Relaxed structures: In0.625Ga0.375P/AlAs on GaAs(110)

Each layer is strained to the substrate's lattice, and an alloy is one quasirandom cell.

A superlattice of the two layers (Al32As32Ga12In20P32), relaxed in r2SCAN:
128
Lattice="7.9917 0 0 0 11.302 0 0 0 32.3453" pbc="T T T"
P 2.099 4.182 0.936
P 5.892 4.182 0.936
In 0 5.597 1.024
Ga 3.996 5.578 1.017
P 1.998 9.762 0.962
P 5.994 9.762 0.962
In 0 11.281 0.991
In 3.996 11.28 1.042
P 0 1.364 3.094
In 2.036 2.835 3.095
In 5.955 2.835 3.095
P 3.996 6.812 3.054
In 2.039 8.383 3.087
In 5.953 8.383 3.087
P 3.996 1.249 3.241
P 0 6.933 3.169
P 1.997 4.386 5.107
P 5.995 4.386 5.107
Ga 0 5.682 5.148
Ga 3.996 5.669 5.137
In 0 11.192 5.146
P 2.105 9.781 5.205
P 5.887 9.781 5.205
Ga 3.996 11.184 5.176
P 0 7.104 7.049
P 3.996 1.281 7.058
In 2.036 2.843 7.098
In 5.956 2.843 7.098
P 3.996 6.999 7.145
Ga 2.033 8.375 7.112
Ga 5.958 8.375 7.112
P 0 1.399 7.15
Ga 3.996 5.644 9.147
P 1.997 9.68 9.083
P 5.995 9.68 9.083
P 2.107 4.26 9.173
P 5.885 4.26 9.173
In 0 5.661 9.164
In 0 11.204 9.162
In 3.996 11.202 9.18
P 0 1.353 11.237
P 3.996 6.827 11.211
In 2.038 2.834 11.268
In 5.954 2.834 11.268
In 2.035 8.381 11.251
In 5.957 8.381 11.251
P 3.996 1.228 11.366
P 0 6.933 11.358
P 1.998 4.364 13.294
P 5.994 4.364 13.294
Ga 0 5.668 13.333
Ga 3.996 5.659 13.281
P 2.097 9.802 13.344
P 5.895 9.802 13.344
In 0 11.212 13.312
Ga 3.996 11.198 13.334
P 3.996 7.051 15.243
P 3.996 1.261 15.256
In 2.021 2.823 15.287
In 5.971 2.823 15.287
P 0 7.086 15.254
Ga 2.015 8.408 15.25
Ga 5.976 8.408 15.25
P 0 1.345 15.374
Al 0 5.771 17.244
As 1.998 9.869 17.249
As 5.994 9.869 17.249
Al 3.996 11.287 17.23
Al 3.996 5.768 17.253
Al 0 11.291 17.273
As 2.001 4.378 17.372
As 5.99 4.378 17.372
As 3.996 1.447 19.224
As 0 1.448 19.26
Al 1.998 2.876 19.296
Al 5.994 2.876 19.296
As 0 7.13 19.285
As 3.996 7.134 19.29
Al 1.997 8.535 19.297
Al 5.994 8.535 19.297
Al 0 0.068 21.287
Al 3.996 0.068 21.263
As 1.999 4.279 21.303
As 5.993 4.279 21.303
Al 0 5.695 21.274
Al 3.996 5.698 21.281
As 1.998 9.957 21.291
As 5.994 9.957 21.291
As 0 1.471 23.296
As 3.996 1.467 23.279
Al 1.999 2.882 23.309
Al 5.992 2.882 23.309
As 0 7.115 23.275
As 3.996 7.113 23.289
Al 1.999 8.532 23.289
Al 5.993 8.532 23.289
Al 0 0.051 25.29
Al 3.996 0.053 25.281
As 1.998 4.296 25.308
As 5.993 4.296 25.308
Al 0 5.712 25.285
Al 3.996 5.713 25.307
As 1.999 9.939 25.298
As 5.993 9.939 25.298
As 0 1.456 27.294
As 3.996 1.462 27.285
Al 1.997 2.876 27.306
Al 5.994 2.876 27.306
As 0 7.126 27.283
As 3.996 7.127 27.316
Al 1.997 8.539 27.313
Al 5.994 8.539 27.313
Al 3.996 0.046 29.285
Al 0 0.053 29.304
As 2 4.302 29.299
As 5.992 4.302 29.299
Al 0 5.708 29.277
Al 3.996 5.71 29.319
As 2.002 9.934 29.335
As 5.99 9.934 29.335
As 0 1.537 31.247
As 3.996 1.489 31.25
Al 2.019 2.903 31.308
Al 5.972 2.903 31.308
As 0 7.137 31.25
Al 2.015 8.497 31.336
Al 5.977 8.497 31.336
As 3.996 7.059 31.372
